Relaxed structures: Amm2 La4O4Se3(010) on Fm-3m GeTe(100)

1 cell of La4O4Se3(010) on 6 of GeTe(100), with [100] along [011]; the film is strained by −1.5% and −4.2% in the plane and +2.1% along its normal. The learned potential PET-MAD placed the film on the substrate, for up to three pairs of terminations. DFT then relaxed up to 6 Å on each side of the interface, with the rest of the substrate held and the rest of the film rigid, and the same atoms of each slab alone.

The interface (48 Ge, 36 La, 36 O, 27 Se and 48 Te atoms), relaxed in r2SCAN+rVV10:
195
Lattice="8.4071 0 0 0 12.6107 0 0 0 53.76" pbc="T T F"
Te 0.001 4.084 6.688
Te 4.204 4.084 6.688
Te 0.001 8.288 6.688
Te 4.204 8.288 6.688
Te 0.001 12.491 6.688
Te 4.204 12.491 6.688
Ge 2.103 2.268 6.86
Ge 6.306 2.268 6.86
Ge 2.103 6.472 6.86
Ge 6.306 6.472 6.86
Ge 2.103 10.676 6.86
Ge 6.306 10.676 6.86
Ge 4.2 0.091 9.523
Ge 8.403 0.091 9.523
Ge 4.2 4.295 9.523
Ge 8.403 4.295 9.523
Ge 4.2 8.499 9.523
Ge 8.403 8.499 9.523
Te 2.103 2.001 9.642
Te 6.306 2.001 9.642
Te 2.103 6.205 9.642
Te 6.306 6.205 9.642
Te 2.103 10.408 9.642
Te 6.306 10.408 9.642
Te 0 0 12.665
Te 4.204 0 12.665
Ge 2.102 2.102 12.665
Ge 6.305 2.102 12.665
Te 0 4.204 12.665
Te 4.204 4.204 12.665
Ge 2.102 6.305 12.665
Ge 6.305 6.305 12.665
Te 0 8.407 12.665
Te 4.204 8.407 12.665
Ge 2.102 10.509 12.665
Ge 6.305 10.509 12.665
Ge 0 0 15.637
Ge 4.204 0 15.637
Te 2.102 2.102 15.637
Te 6.305 2.102 15.637
Ge 0 4.204 15.637
Ge 4.204 4.204 15.637
Te 2.102 6.305 15.637
Te 6.305 6.305 15.637
Ge 0 8.407 15.637
Ge 4.204 8.407 15.637
Te 2.102 10.509 15.637
Te 6.305 10.509 15.637
Te 0 0 18.61
Te 4.204 0 18.61
Ge 2.102 2.102 18.61
Ge 6.305 2.102 18.61
Te 0 4.204 18.61
Te 4.204 4.204 18.61
Ge 2.102 6.305 18.61
Ge 6.305 6.305 18.61
Te 0 8.407 18.61
Te 4.204 8.407 18.61
Ge 2.102 10.509 18.61
Ge 6.305 10.509 18.61
Ge 0 0 21.582
Ge 4.204 0 21.582
Te 2.102 2.102 21.582
Te 6.305 2.102 21.582
Ge 0 4.204 21.582
Ge 4.204 4.204 21.582
Te 2.102 6.305 21.582
Te 6.305 6.305 21.582
Ge 0 8.407 21.582
Ge 4.204 8.407 21.582
Te 2.102 10.509 21.582
Te 6.305 10.509 21.582
Ge 2.098 2.064 24.547
Te 0.003 8.422 24.516
Te 4.213 8.418 24.518
Te 0.007 0.003 24.58
Te 4.192 0.011 24.575
Ge 6.338 2.063 24.569
Te 0.014 4.217 24.6
Te 4.227 4.206 24.602
Ge 6.285 10.399 24.634
Ge 2.148 6.349 24.674
Ge 6.319 6.355 24.725
Ge 2.112 10.384 24.692
Ge 4.386 4.149 27.305
Ge 0.211 4.3 27.319
Ge 8.269 12.433 27.29
Ge 4.067 12.496 27.265
Te 2.119 6.35 27.443
Te 6.286 10.522 27.426
Te 6.324 6.337 27.545
Te 2.079 10.478 27.481
Te 2.136 2.128 27.673
Te 6.301 2.115 27.685
Ge 0.019 8.35 27.657
Ge 4.269 8.386 28.466
Se 8.388 8.543 30.286
La 1.155 0.031 30.43
La 5.241 0.055 30.422
La 2.963 4.282 30.391
La 7.19 4.349 30.432
O 0.893 5.152 30.52
Se 5.868 8.651 30.523
O 3.206 11.641 30.46
O 5.063 5.113 30.553
Se 2.906 8.048 30.555
O 7.39 11.982 30.604
Se 3.193 1.864 32.343
Se 0.305 2.293 32.394
Se 6.066 2.255 32.425
O 2.989 5.209 32.506
O 7.219 5.525 32.493
La 5.013 6.434 32.497
La 0.986 6.451 32.481
La 3.197 10.42 32.462
La 7.347 10.604 32.501
O 1.118 11.53 32.483
O 5.215 11.593 32.51
La 1.118 0.142 34.576
La 5.121 0.157 34.591
La 3.034 4.091 34.573
La 7.261 4.286 34.569
O 0.989 5.245 34.589
O 5.103 5.214 34.585
Se 3.051 8.084 34.582
Se 0.167 8.612 34.589
Se 5.961 8.624 34.585
O 3.121 11.519 34.577
O 7.327 11.88 34.586
Se 3.084 1.731 36.664
Se 0.122 2.318 36.662
Se 6.044 2.315 36.665
O 3.086 5.189 36.664
O 7.289 5.567 36.664
La 1.094 6.456 36.662
La 5.076 6.455 36.663
La 3.085 10.37 36.667
La 7.288 10.614 36.666
O 5.134 11.549 36.666
O 1.035 11.552 36.665
La 5.076 0.15 38.753
La 1.094 0.151 38.752
La 3.085 4.065 38.756
La 7.288 4.309 38.755
O 1.035 5.247 38.755
O 5.134 5.244 38.756
Se 3.084 8.036 38.753
Se 0.122 8.623 38.751
Se 6.044 8.62 38.755
O 3.086 11.494 38.754
O 7.289 11.872 38.754
Se 3.084 1.731 40.843
Se 0.122 2.318 40.841
Se 6.044 2.315 40.845
O 3.086 5.189 40.844
O 7.289 5.567 40.843
La 1.094 6.456 40.842
La 5.076 6.455 40.843
La 3.085 10.37 40.846
La 7.288 10.614 40.845
O 5.134 11.549 40.845
O 1.035 11.552 40.845
Se 0.137 8.627 42.844
Se 6.031 8.626 42.847
La 1.099 0.138 42.9
La 5.071 0.139 42.901
La 7.286 4.322 42.916
O 1.03 5.248 42.926
O 5.139 5.247 42.927
Se 3.083 8.031 42.853
O 3.087 11.499 42.93
O 7.29 11.898 42.891
La 3.086 4.11 42.95
O 3.086 5.26 44.979
O 7.284 5.603 44.975
La 1.069 6.605 45.011
La 5.093 6.609 45.014
La 3.09 10.24 45.039
La 7.288 10.513 44.96
O 1.07 11.511 44.952
O 5.106 11.516 44.951
Se 0.126 2.27 45.098
Se 6.049 2.269 45.104
Se 3.086 1.875 45.425
La 7.285 4.447 46.907
Se 3.068 7.874 46.921
O 7.294 12.047 46.867
La 1.071 12.484 46.948
O 0.946 5.197 46.992
O 5.222 5.216 46.997
La 5.108 12.476 46.956
La 3.085 4.587 47.085
Se 0.108 8.79 47.104
Se 6.028 8.812 47.103
O 3.088 11.487 47.051

The strained slab of Amm2 La4O4Se3(010) alone (36 La, 36 O and 27 Se atoms), relaxed in r2SCAN+rVV10:
99
Lattice="8.4071 0 0 0 12.6107 0 0 0 30.24" pbc="T T F"
La 3.105 4.62 6.746
O 0.966 5.238 6.824
O 5.246 5.227 6.827
Se 0.179 8.819 6.796
Se 6.056 8.801 6.797
O 3.106 11.605 6.785
La 7.311 4.437 6.941
Se 3.118 7.944 6.897
La 1.073 12.561 6.89
La 5.134 12.573 6.895
O 7.305 12.089 6.971
Se 3.107 1.984 8.539
Se 0.237 2.301 8.732
Se 5.981 2.302 8.737
O 7.311 5.612 8.85
La 1.089 6.647 8.811
La 5.125 6.642 8.816
La 3.105 10.309 8.788
O 3.104 5.306 8.851
La 7.307 10.565 8.891
O 1.088 11.585 8.882
O 5.12 11.582 8.881
La 3.104 4.185 10.907
La 7.31 4.364 10.936
O 1.046 5.308 10.934
O 5.166 5.306 10.934
O 3.105 11.53 10.926
La 1.111 0.173 10.96
La 5.099 0.173 10.961
Se 3.105 8.114 10.993
Se 0.207 8.673 11.007
Se 6 8.674 11.008
O 7.308 11.934 10.975
Se 3.104 1.775 13.031
Se 0.143 2.363 13.029
Se 6.064 2.36 13.033
O 3.106 5.233 13.032
O 7.309 5.612 13.031
La 1.115 6.501 13.03
La 5.096 6.5 13.031
La 3.106 10.415 13.034
La 7.309 10.659 13.033
O 1.055 11.597 13.033
O 5.155 11.594 13.033
La 1.115 0.196 15.12
La 5.096 0.194 15.121
La 3.106 4.109 15.124
La 7.309 4.354 15.123
O 1.055 5.292 15.122
O 5.155 5.288 15.123
Se 3.104 8.081 15.121
Se 0.143 8.668 15.119
Se 6.064 8.665 15.122
O 3.106 11.539 15.122
O 7.309 11.917 15.121
Se 3.104 1.775 17.211
Se 0.143 2.363 17.209
Se 6.064 2.36 17.212
O 3.106 5.233 17.211
O 7.309 5.612 17.211
La 1.115 6.501 17.209
La 5.096 6.5 17.21
La 3.106 10.415 17.214
La 7.309 10.659 17.213
O 1.055 11.597 17.212
O 5.155 11.594 17.213
Se 3.104 8.076 19.22
Se 0.158 8.671 19.212
Se 6.051 8.671 19.214
La 1.119 0.182 19.268
La 5.092 0.184 19.269
La 3.106 4.155 19.317
La 7.306 4.367 19.283
O 1.05 5.293 19.293
O 5.159 5.292 19.294
O 3.107 11.544 19.297
O 7.311 11.943 19.258
O 3.107 5.305 21.347
O 7.304 5.648 21.342
La 7.309 10.557 21.328
O 1.09 11.555 21.319
O 5.126 11.561 21.318
La 1.089 6.649 21.379
La 5.114 6.654 21.381
La 3.111 10.284 21.406
Se 0.146 2.315 21.465
Se 6.07 2.314 21.471
Se 3.107 1.919 21.792
O 7.315 12.092 23.234
La 7.305 4.492 23.275
Se 3.089 7.918 23.288
La 1.091 12.529 23.315
La 5.129 12.52 23.323
O 0.967 5.242 23.36
O 5.243 5.261 23.364
O 3.108 11.532 23.419
La 3.106 4.631 23.452
Se 0.128 8.835 23.471
Se 6.049 8.856 23.471
